Relaxed surfaces of PtZr2Sr3O9 (P21/c)

Miller indices refer to the conventional cell with roughly a = 14.1 Å, b = 5.8 Å, c = 10.0 Å, beta = 90.1°. A slab's termination, or an adsorbate's site, needn't be the most stable one. Unless it was free, the lattice is the bulk crystal's, which may come from another functional.

A (101) slab (36 O, 4 Pt, 12 Sr and 8 Zr atoms), relaxed in r2SCAN with the first 30 atoms held:
60
Lattice="5.7373 0 0 0 17.2105 0 0 0 21.8274" pbc="T T F"
O 4.106 10.214 8.243
O 1.23 4.159 8.28
O 4.16 4.505 8.305
O 1.256 9.854 8.272
O 1.301 15.584 8.294
O 4.126 15.904 8.299
Zr 2.862 2.894 8.54
Pt 0 5.735 8.545
Zr 5.729 11.486 8.522
Pt 2.869 14.341 8.545
Zr 2.875 8.577 8.551
Zr 0.009 17.195 8.569
O 1.632 1.256 8.847
O 4.481 1.617 8.819
O 1.577 6.965 8.786
O 4.508 7.311 8.81
O 1.611 12.777 8.791
O 4.436 13.098 8.797
O 5.691 5.405 10.538
Sr 3.029 5.796 10.543
Sr 0.138 14.347 10.536
O 2.801 14.684 10.525
Sr 0.12 2.842 10.576
O 2.79 3.26 10.589
Sr 0.16 8.542 10.6
O 2.822 8.933 10.606
O 5.659 11.078 10.554
Sr 2.988 11.496 10.567
O 5.67 16.865 10.618
Sr 3.007 17.202 10.607
O 2.991 2.526 6.522
O 0.078 5.962 6.528
O 0.143 11.883 6.507
O 2.96 14.12 6.525
O 0.124 0.357 6.577
O 3.003 8.168 6.563
Sr 2.704 0.038 6.719
Sr 5.545 2.839 6.691
Sr 2.667 5.772 6.73
Sr 2.704 11.696 6.729
Sr 5.548 14.282 6.736
Sr 5.589 8.391 6.754
O 1.554 7.137 12.236
O 1.488 1.369 12.257
O 4.393 1.463 12.252
O 4.383 7.255 12.27
O 1.494 12.861 12.263
O 4.365 12.931 12.254
Zr 2.903 2.898 12.538
Zr 0.055 5.72 12.496
Pt 2.922 8.62 12.477
Zr 0.038 11.385 12.521
Zr 2.913 14.405 12.482
Pt 0.042 17.199 12.477
O 1.462 9.968 12.642
O 1.409 15.77 12.65
O 4.332 15.828 12.64
O 4.27 4.372 12.74
O 4.261 10.053 12.708
O 1.387 4.24 12.82

A (101) slab (36 O, 4 Pt, 12 Sr and 8 Zr atoms), relaxed in r2SCAN with the first 18 atoms held:
60
Lattice="5.7373 0 0 0 17.2105 0 0 0 21.8274" pbc="T T F"
O 1.387 4.24 6.507
O 4.27 4.372 6.587
O 4.261 10.053 6.619
O 1.462 9.968 6.686
O 1.409 15.77 6.677
O 4.332 15.828 6.687
Zr 2.903 2.898 6.79
Zr 0.055 5.72 6.832
Zr 0.038 11.385 6.807
Zr 2.913 14.405 6.845
Pt 0.042 17.199 6.85
Pt 2.922 8.62 6.85
O 1.488 1.369 7.07
O 4.393 1.463 7.075
O 1.554 7.137 7.091
O 4.383 7.255 7.057
O 1.494 12.861 7.064
O 4.365 12.931 7.073
Sr 0.086 2.849 8.613
Sr 0.103 8.58 8.613
Sr 2.934 11.489 8.602
Sr 0.088 14.337 8.638
Sr 2.942 17.18 8.575
O 2.831 3.228 8.735
Sr 3.007 5.793 8.691
O 5.71 16.911 8.737
O 0.008 5.4 8.784
O 2.874 8.885 8.762
O 5.717 11.148 8.798
O 2.857 14.63 8.805
O 1.753 1.162 10.567
O 4.619 1.715 10.583
O 4.566 7.319 10.559
O 1.685 12.758 10.575
O 1.619 6.921 10.658
O 4.471 13.137 10.67
Zr 0.015 0.017 10.847
Zr 2.878 2.86 10.832
Pt 0.019 5.692 10.813
Pt 2.883 14.38 10.82
Zr 2.883 8.577 10.923
Zr 0.004 11.484 10.905
O 1.227 4.103 11.03
O 4.148 4.521 10.996
O 1.282 15.57 10.983
O 4.108 15.969 11
O 1.245 9.815 11.117
O 4.11 10.232 11.159
Sr 2.701 5.698 12.613
Sr 5.636 8.295 12.601
Sr 2.752 11.801 12.615
Sr 5.593 14.337 12.597
Sr 2.719 -0.002 12.651
Sr 5.557 2.889 12.671
O 0.133 0.319 12.825
O 3.011 2.568 12.845
O 0.07 5.845 12.832
O 2.944 14.254 12.842
O 3.04 8.121 12.854
O 0.207 11.931 12.872

A (101) slab with OH added as an adsorbate (1 H, 37 O, 4 Pt, 12 Sr and 8 Zr atoms, net moment 1 μB), relaxed in r2SCAN with the first 18 atoms held:
62
Lattice="5.7373 0 0 0 17.2105 0 0 0 21.8274" pbc="T T F"
O 2.991 2.526 6.522
O 0.078 5.962 6.529
O 0.143 11.883 6.507
O 2.96 14.12 6.525
O 0.124 0.357 6.577
O 3.003 8.168 6.564
Sr 2.704 0.038 6.719
Sr 5.545 2.839 6.692
Sr 2.667 5.772 6.73
Sr 2.704 11.696 6.73
Sr 5.548 14.282 6.736
Sr 5.589 8.391 6.754
O 4.106 10.214 8.244
O 1.23 4.159 8.281
O 4.16 4.505 8.305
O 1.256 9.854 8.272
O 1.301 15.584 8.294
O 4.126 15.904 8.299
Zr 2.857 2.883 8.519
Pt 5.737 5.719 8.535
Zr 2.855 8.583 8.519
Zr 5.714 11.485 8.479
Pt 2.872 14.345 8.526
Zr 5.734 17.202 8.523
O 4.454 13.123 8.736
O 1.706 1.193 8.825
O 4.569 1.68 8.795
O 1.585 6.935 8.75
O 4.543 7.316 8.817
O 1.663 12.747 8.785
O 2.846 3.213 10.626
O 5.701 5.403 10.568
O 2.888 8.862 10.602
O 5.718 11.209 10.595
O 2.834 14.586 10.554
O 5.693 16.895 10.63
Sr 2.947 5.8 10.674
Sr 0.056 14.316 10.747
Sr 0.039 2.836 10.758
Sr 0.048 8.594 10.758
Sr 2.898 11.453 10.783
Sr 2.898 17.185 10.805
O 1.474 7.176 12.317
O 4.295 7.222 12.311
O 1.434 1.399 12.371
O 4.344 1.42 12.37
O 1.455 12.886 12.443
O 4.325 12.893 12.418
Zr 0.038 5.72 12.525
Zr 2.89 14.4 12.517
Pt 0.018 17.201 12.516
Zr 2.887 2.903 12.578
Pt 2.893 8.591 12.575
O 1.512 9.99 12.612
Zr 0.013 11.399 12.568
O 1.425 15.804 12.643
O 4.351 15.792 12.646
O 4.308 9.991 12.723
O 1.41 4.278 12.802
O 4.298 4.333 12.792
O 2.866 8.338 14.485
H 3.555 8.94 14.803

A (101) slab with O added as an adsorbate (37 O, 4 Pt, 12 Sr and 8 Zr atoms), relaxed in r2SCAN with the first 18 atoms held:
61
Lattice="5.7373 0 0 0 17.2105 0 0 0 21.8274" pbc="T T F"
O 2.991 2.526 6.522
O 0.078 5.962 6.529
O 0.143 11.883 6.507
O 2.96 14.12 6.525
O 0.124 0.357 6.577
O 3.003 8.168 6.564
Sr 2.704 0.038 6.719
Sr 5.545 2.839 6.692
Sr 2.667 5.772 6.73
Sr 2.704 11.696 6.73
Sr 5.548 14.282 6.736
Sr 5.589 8.391 6.754
O 4.106 10.214 8.244
O 1.23 4.159 8.281
O 4.16 4.505 8.305
O 1.256 9.854 8.272
O 1.301 15.584 8.294
O 4.126 15.904 8.299
Zr 5.735 0 8.521
Zr 2.857 2.882 8.52
Pt 0.001 5.719 8.535
Zr 2.852 8.575 8.491
Zr 5.708 11.491 8.5
Pt 2.87 14.354 8.533
O 1.593 6.933 8.74
O 1.716 1.19 8.804
O 4.574 1.685 8.795
O 4.541 7.329 8.822
O 1.652 12.765 8.769
O 4.447 13.123 8.755
O 2.834 3.201 10.627
O 5.727 5.395 10.566
O 2.802 8.854 10.606
O 0.091 11.176 10.578
O 2.756 14.653 10.56
O 0.014 16.938 10.63
Sr 2.945 5.775 10.698
Sr 2.795 11.442 10.717
Sr 0.148 14.373 10.662
Sr 0.04 2.829 10.775
Sr 0.041 8.598 10.782
Sr 2.9 17.188 10.8
O 4.333 12.909 12.021
O 4.311 7.203 12.346
O 1.438 1.403 12.404
O 4.345 1.408 12.367
O 1.485 7.176 12.362
O 1.461 12.891 12.396
Zr 0.032 5.718 12.521
Pt 2.894 8.604 12.499
Pt 0.019 17.198 12.523
Zr 2.886 2.889 12.583
O 4.294 10.007 12.592
Zr 0.047 11.378 12.605
Zr 2.868 14.428 12.57
O 4.352 15.79 12.604
O 1.481 9.999 12.693
O 1.43 15.804 12.702
O 1.439 4.295 12.812
O 4.322 4.306 12.773
O 4.321 12.905 13.499

A (101) slab with O added as an adsorbate (37 O, 4 Pt, 12 Sr and 8 Zr atoms, net moment 2 μB), relaxed in r2SCAN with the first 18 atoms held:
61
Lattice="5.7373 0 0 0 17.2105 0 0 0 21.8274" pbc="T T F"
O 2.991 2.526 6.522
O 0.078 5.962 6.529
O 0.143 11.883 6.507
O 2.96 14.12 6.525
O 0.124 0.357 6.577
O 3.003 8.168 6.564
Sr 2.704 0.038 6.719
Sr 5.545 2.839 6.692
Sr 2.667 5.772 6.73
Sr 2.704 11.696 6.73
Sr 5.548 14.282 6.736
Sr 5.589 8.391 6.754
O 4.106 10.214 8.244
O 1.23 4.159 8.281
O 4.16 4.505 8.305
O 1.256 9.854 8.272
O 1.301 15.584 8.294
O 4.126 15.904 8.299
Zr 2.855 2.881 8.519
Pt 0.002 5.718 8.534
Zr 2.855 8.581 8.515
Zr 5.715 11.49 8.478
Pt 2.872 14.346 8.524
Zr 5.733 17.202 8.523
O 1.586 6.938 8.75
O 4.452 13.124 8.731
O 1.708 1.191 8.822
O 4.57 1.682 8.795
O 4.54 7.318 8.819
O 1.663 12.75 8.775
O 2.829 3.216 10.626
O 5.726 5.396 10.568
O 2.881 8.844 10.631
O 5.732 11.235 10.586
O 2.83 14.577 10.555
O 5.695 16.9 10.629
Sr 2.958 5.796 10.663
Sr 0.05 14.318 10.75
Sr 0.033 2.83 10.757
Sr 0.038 8.603 10.754
Sr 2.887 11.465 10.783
Sr 2.891 17.18 10.806
O 1.49 7.188 12.29
O 4.314 7.207 12.315
O 1.427 1.408 12.375
O 4.332 1.416 12.368
O 1.445 12.889 12.447
O 4.316 12.89 12.422
Zr 0.033 5.707 12.519
Zr 2.887 14.405 12.521
Pt 0.013 17.202 12.515
Zr 2.881 2.897 12.576
Pt 2.892 8.588 12.602
O 1.489 9.996 12.607
O 4.287 9.993 12.622
Zr 0.015 11.407 12.559
O 1.425 15.806 12.641
O 4.35 15.788 12.64
O 1.436 4.303 12.834
O 4.322 4.312 12.768
O 2.876 8.367 14.38

A (101) slab with O2H added as an adsorbate (1 H, 38 O, 4 Pt, 12 Sr and 8 Zr atoms, net moment 1 μB), relaxed in r2SCAN with the first 18 atoms held:
63
Lattice="5.7373 0 0 0 17.2105 0 0 0 21.8274" pbc="T T F"
O 2.991 2.526 6.522
O 0.078 5.962 6.529
O 0.143 11.883 6.507
O 2.96 14.12 6.525
O 0.124 0.357 6.577
O 3.003 8.168 6.564
Sr 2.704 0.038 6.719
Sr 5.545 2.839 6.692
Sr 2.667 5.772 6.73
Sr 2.704 11.696 6.73
Sr 5.548 14.282 6.736
Sr 5.589 8.391 6.754
O 4.106 10.214 8.244
O 1.23 4.159 8.281
O 4.16 4.505 8.305
O 1.256 9.854 8.272
O 1.301 15.584 8.294
O 4.126 15.904 8.299
Zr 2.854 2.881 8.52
Pt 0.003 5.718 8.535
Zr 2.855 8.584 8.514
Zr 5.716 11.488 8.48
Pt 2.872 14.346 8.525
Zr 5.733 17.201 8.524
O 1.589 6.935 8.748
O 4.454 13.125 8.734
O 1.707 1.191 8.825
O 4.569 1.681 8.798
O 4.543 7.32 8.826
O 1.664 12.75 8.777
O 2.823 3.219 10.627
O 0.001 5.383 10.564
O 2.84 8.868 10.616
O 0.003 11.228 10.588
O 2.833 14.581 10.555
O 5.694 16.895 10.631
Sr 2.955 5.793 10.664
Sr 0.035 2.827 10.763
Sr 0.063 8.602 10.763
Sr 2.888 11.464 10.792
Sr 0.053 14.312 10.753
Sr 2.893 17.18 10.81
O 1.495 7.174 12.313
O 4.315 7.198 12.292
O 1.429 1.404 12.38
O 4.334 1.415 12.371
O 4.318 12.891 12.427
Zr 0.037 5.716 12.516
O 1.448 12.891 12.45
Zr 2.891 14.4 12.52
Pt 0.015 17.201 12.518
Zr 2.881 2.903 12.578
Pt 2.905 8.588 12.558
O 1.489 9.997 12.649
O 4.29 9.991 12.628
Zr 0.024 11.394 12.565
O 1.427 15.807 12.647
O 4.351 15.79 12.648
O 4.318 4.314 12.775
O 1.429 4.292 12.858
O 2.876 8.334 14.474
O 4.184 8.228 14.992
H 3.985 8.165 15.94

A (101) slab with O2H added as an adsorbate (1 H, 38 O, 4 Pt, 12 Sr and 8 Zr atoms, net moment 1 μB), relaxed in r2SCAN with the first 18 atoms held:
63
Lattice="5.7373 0 0 0 17.2105 0 0 0 21.8274" pbc="T T F"
O 2.991 2.526 6.522
O 0.078 5.962 6.529
O 0.143 11.883 6.507
O 2.96 14.12 6.525
O 0.124 0.357 6.577
O 3.003 8.168 6.564
Sr 2.704 0.038 6.719
Sr 5.545 2.839 6.692
Sr 2.667 5.772 6.73
Sr 2.704 11.696 6.73
Sr 5.548 14.282 6.736
Sr 5.589 8.391 6.754
O 4.106 10.214 8.244
O 1.23 4.159 8.281
O 4.16 4.505 8.305
O 1.256 9.854 8.272
O 1.301 15.584 8.294
O 4.126 15.904 8.299
Zr 0 0.005 8.523
Zr 2.855 2.889 8.52
Pt 5.736 5.716 8.536
Zr 2.858 8.571 8.539
Zr 5.712 11.468 8.471
Pt 2.876 14.348 8.526
O 4.455 13.117 8.739
O 1.715 1.184 8.812
O 4.574 1.68 8.795
O 1.58 6.941 8.77
O 4.541 7.312 8.815
O 1.654 12.745 8.804
O 2.878 14.602 10.547
O 2.857 3.18 10.628
O 5.698 5.383 10.568
O 2.953 8.945 10.597
O 5.602 11.139 10.619
O 5.716 16.905 10.632
Sr 2.933 5.775 10.697
Sr 0.011 8.558 10.741
Sr 2.935 11.482 10.695
Sr 0.072 14.357 10.706
Sr 2.904 -0.002 10.799
Sr 0.024 2.84 10.786
O 1.444 7.198 12.244
O 1.453 12.918 12.348
O 1.431 1.408 12.391
O 4.339 1.382 12.379
O 4.282 7.151 12.36
O 4.294 12.831 12.438
Zr 0.016 5.717 12.526
Zr 0.113 11.457 12.548
Zr 2.933 14.418 12.508
Pt 0.04 17.194 12.52
Zr 2.891 2.893 12.59
Pt 2.853 8.548 12.599
O 1.471 15.809 12.641
O 4.405 15.754 12.641
O 1.483 10.022 12.665
O 1.477 4.321 12.787
O 4.366 4.254 12.779
O 4.389 9.855 13.045
H 4.655 9.376 13.861
O 2.755 8.133 14.553
O 3.881 8.32 15.165

A (101) slab with O2H added as an adsorbate (1 H, 38 O, 4 Pt, 12 Sr and 8 Zr atoms, net moment 1 μB), relaxed in r2SCAN with the first 18 atoms held:
63
Lattice="5.7373 0 0 0 17.2105 0 0 0 21.8274" pbc="T T F"
O 2.991 2.526 6.522
O 0.078 5.962 6.529
O 0.143 11.883 6.507
O 2.96 14.12 6.525
O 0.124 0.357 6.577
O 3.003 8.168 6.564
Sr 2.704 0.038 6.719
Sr 5.545 2.839 6.692
Sr 2.667 5.772 6.73
Sr 2.704 11.696 6.73
Sr 5.548 14.282 6.736
Sr 5.589 8.391 6.754
O 4.106 10.214 8.244
O 1.23 4.159 8.281
O 4.16 4.505 8.305
O 1.256 9.854 8.272
O 1.301 15.584 8.294
O 4.126 15.904 8.299
Zr 2.856 2.881 8.519
Pt 0.002 5.717 8.534
Zr 2.855 8.584 8.514
Zr 5.716 11.489 8.48
Pt 2.872 14.346 8.525
Zr 5.734 17.2 8.524
O 1.587 6.935 8.747
O 4.453 13.124 8.733
O 1.707 1.192 8.826
O 4.569 1.681 8.796
O 4.541 7.319 8.824
O 1.664 12.749 8.777
O 2.833 3.22 10.627
O 5.727 5.383 10.564
O 2.841 8.866 10.613
O 0.002 11.231 10.589
O 2.833 14.58 10.555
O 5.694 16.896 10.631
Sr 2.955 5.795 10.663
Sr 0.036 2.827 10.76
Sr 0.057 8.603 10.761
Sr 2.89 11.466 10.792
Sr 0.053 14.312 10.754
Sr 2.895 17.18 10.809
O 1.488 7.176 12.307
O 4.311 7.199 12.296
O 1.431 1.405 12.377
O 4.336 1.416 12.371
O 4.318 12.891 12.428
Zr 0.034 5.716 12.515
O 1.448 12.892 12.451
Zr 2.891 14.401 12.52
Pt 0.016 17.202 12.517
Zr 2.884 2.904 12.577
Pt 2.901 8.589 12.555
O 1.491 10 12.645
O 4.289 9.991 12.628
Zr 0.024 11.394 12.566
O 1.428 15.807 12.646
O 4.352 15.79 12.648
O 1.428 4.293 12.844
O 4.316 4.316 12.79
O 2.866 8.316 14.467
O 4.172 8.211 14.994
H 3.956 8.068 15.928

A (101) slab with O added as an adsorbate (37 O, 4 Pt, 12 Sr and 8 Zr atoms, net moment 2 μB), relaxed in r2SCAN with the first 18 atoms held:
61
Lattice="5.7373 0 0 0 17.2105 0 0 0 21.8274" pbc="T T F"
O 2.991 2.526 6.522
O 0.078 5.962 6.529
O 0.143 11.883 6.507
O 2.96 14.12 6.525
O 0.124 0.357 6.577
O 3.003 8.168 6.564
Sr 2.704 0.038 6.719
Sr 5.545 2.839 6.692
Sr 2.667 5.772 6.73
Sr 2.704 11.696 6.73
Sr 5.548 14.282 6.736
Sr 5.589 8.391 6.754
O 4.106 10.214 8.244
O 1.23 4.159 8.281
O 4.16 4.505 8.305
O 1.256 9.854 8.272
O 1.301 15.584 8.294
O 4.126 15.904 8.299
Zr 2.856 2.88 8.513
Pt 0.002 5.719 8.536
Zr 2.856 8.581 8.494
Zr 5.716 11.494 8.484
Pt 2.872 14.348 8.523
Zr 5.733 17.202 8.544
O 1.593 6.939 8.749
O 4.451 13.123 8.734
O 1.707 1.202 8.816
O 4.561 1.683 8.795
O 4.541 7.329 8.825
O 1.665 12.748 8.773
O 2.83 3.216 10.63
O 5.725 5.388 10.566
O 2.852 8.89 10.605
O 5.729 11.227 10.585
O 2.834 14.583 10.554
Sr 0.038 2.813 10.74
Sr 2.958 5.779 10.68
Sr 0.045 14.362 10.747
O 5.73 16.957 10.655
Sr 0.041 8.6 10.789
Sr 2.891 11.502 10.784
Sr 2.894 17.188 10.771
O 1.43 1.392 12.331
O 4.335 1.402 12.331
O 1.489 7.174 12.329
O 4.316 7.194 12.355
O 1.448 12.907 12.438
O 4.315 12.909 12.422
Zr 0.033 5.709 12.518
Pt 2.895 8.602 12.495
Zr 2.885 14.397 12.516
Pt 0.013 0.001 12.622
Zr 2.882 2.902 12.577
O 1.487 10.008 12.634
O 4.295 10 12.648
Zr 0.017 11.397 12.564
O 1.416 15.81 12.62
O 4.354 15.797 12.617
O 1.439 4.289 12.835
O 4.319 4.3 12.774
O 0.008 0.22 14.401

A (101) slab with O2H added as an adsorbate (1 H, 38 O, 4 Pt, 12 Sr and 8 Zr atoms, net moment 1 μB), relaxed in r2SCAN with the first 18 atoms held:
63
Lattice="5.7373 0 0 0 17.2105 0 0 0 21.8274" pbc="T T F"
O 2.991 2.526 6.522
O 0.078 5.962 6.529
O 0.143 11.883 6.507
O 2.96 14.12 6.525
O 0.124 0.357 6.577
O 3.003 8.168 6.564
Sr 2.704 0.038 6.719
Sr 5.545 2.839 6.692
Sr 2.667 5.772 6.73
Sr 2.704 11.696 6.73
Sr 5.548 14.282 6.736
Sr 5.589 8.391 6.754
O 4.106 10.214 8.244
O 1.23 4.159 8.281
O 4.16 4.505 8.305
O 1.256 9.854 8.272
O 1.301 15.584 8.294
O 4.126 15.904 8.299
Zr 2.861 2.882 8.52
Pt 0 5.719 8.537
Zr 2.857 8.571 8.495
Zr 5.715 11.484 8.478
Pt 2.88 14.359 8.528
Zr 5.734 17.207 8.568
O 4.453 13.12 8.724
O 1.711 1.2 8.843
O 4.565 1.688 8.802
O 1.588 6.945 8.753
O 4.54 7.332 8.818
O 1.654 12.761 8.803
O 2.867 3.225 10.628
O 5.706 5.409 10.568
O 2.851 8.904 10.606
O 5.674 11.215 10.578
Sr 0.05 14.34 10.635
O 2.943 14.65 10.578
O 5.636 16.847 10.626
Sr 2.956 5.769 10.711
Sr 2.94 0.018 10.766
Sr 0.058 2.83 10.751
Sr 0.04 8.584 10.777
Sr 2.902 11.479 10.754
O 1.492 1.384 12.283
O 1.493 7.181 12.331
O 4.382 1.473 12.374
O 4.318 7.236 12.357
O 1.46 12.879 12.359
O 4.356 12.989 12.426
Zr 0.027 5.716 12.526
Pt 2.876 8.617 12.498
Zr 2.794 14.353 12.514
Pt 0.057 0.054 12.619
Zr 2.904 2.899 12.586
O 1.445 10.008 12.628
Zr 5.718 11.392 12.553
O 4.245 10.048 12.664
O 1.421 15.781 12.68
O 1.41 4.281 12.792
O 4.281 4.368 12.791
O 4.237 15.969 13.033
H 3.947 16.453 13.838
O 0.153 0.466 14.572
O 4.752 0.295 15.168

A (101) slab (36 O, 4 Pt, 12 Sr and 8 Zr atoms), relaxed in r2SCAN with the first 18 atoms held:
60
Lattice="5.7373 0 0 0 17.2105 0 0 0 21.8274" pbc="T T F"
O 2.991 2.526 6.522
O 0.078 5.962 6.529
O 0.143 11.883 6.507
O 2.96 14.12 6.525
O 0.124 0.357 6.577
O 3.003 8.168 6.564
Sr 2.704 0.038 6.719
Sr 5.545 2.839 6.692
Sr 2.667 5.772 6.73
Sr 2.704 11.696 6.73
Sr 5.548 14.282 6.736
Sr 5.589 8.391 6.754
O 4.106 10.214 8.244
O 1.23 4.159 8.281
O 4.16 4.505 8.305
O 1.256 9.854 8.272
O 1.301 15.584 8.294
O 4.126 15.904 8.299
Zr 2.856 2.88 8.52
Pt 0.002 5.72 8.536
Zr 2.856 8.582 8.496
Zr 5.716 11.493 8.486
Pt 2.872 14.348 8.525
Zr 5.734 17.201 8.525
O 1.593 6.938 8.748
O 4.451 13.124 8.734
O 1.709 1.191 8.821
O 4.571 1.683 8.794
O 4.542 7.329 8.825
O 1.664 12.75 8.774
O 2.831 3.214 10.626
O 5.725 5.389 10.564
O 2.851 8.894 10.605
O 5.731 11.233 10.587
O 2.831 14.58 10.556
O 5.695 16.905 10.631
Sr 2.955 5.779 10.689
Sr 0.031 2.831 10.766
Sr 0.04 8.607 10.79
Sr 2.888 11.507 10.798
Sr 0.049 14.321 10.766
Sr 2.891 17.182 10.81
O 1.487 7.18 12.328
O 1.428 1.408 12.377
O 4.332 1.414 12.37
O 4.316 7.198 12.356
O 1.447 12.901 12.45
O 4.317 12.902 12.426
Zr 0.034 5.716 12.517
Pt 2.895 8.604 12.495
Zr 2.888 14.409 12.526
Pt 0.014 17.205 12.517
Zr 2.882 2.896 12.578
O 1.487 10.006 12.639
Zr 0.018 11.397 12.57
O 1.426 15.813 12.646
O 4.352 15.793 12.644
O 4.297 9.997 12.652
O 1.44 4.301 12.836
O 4.323 4.307 12.77
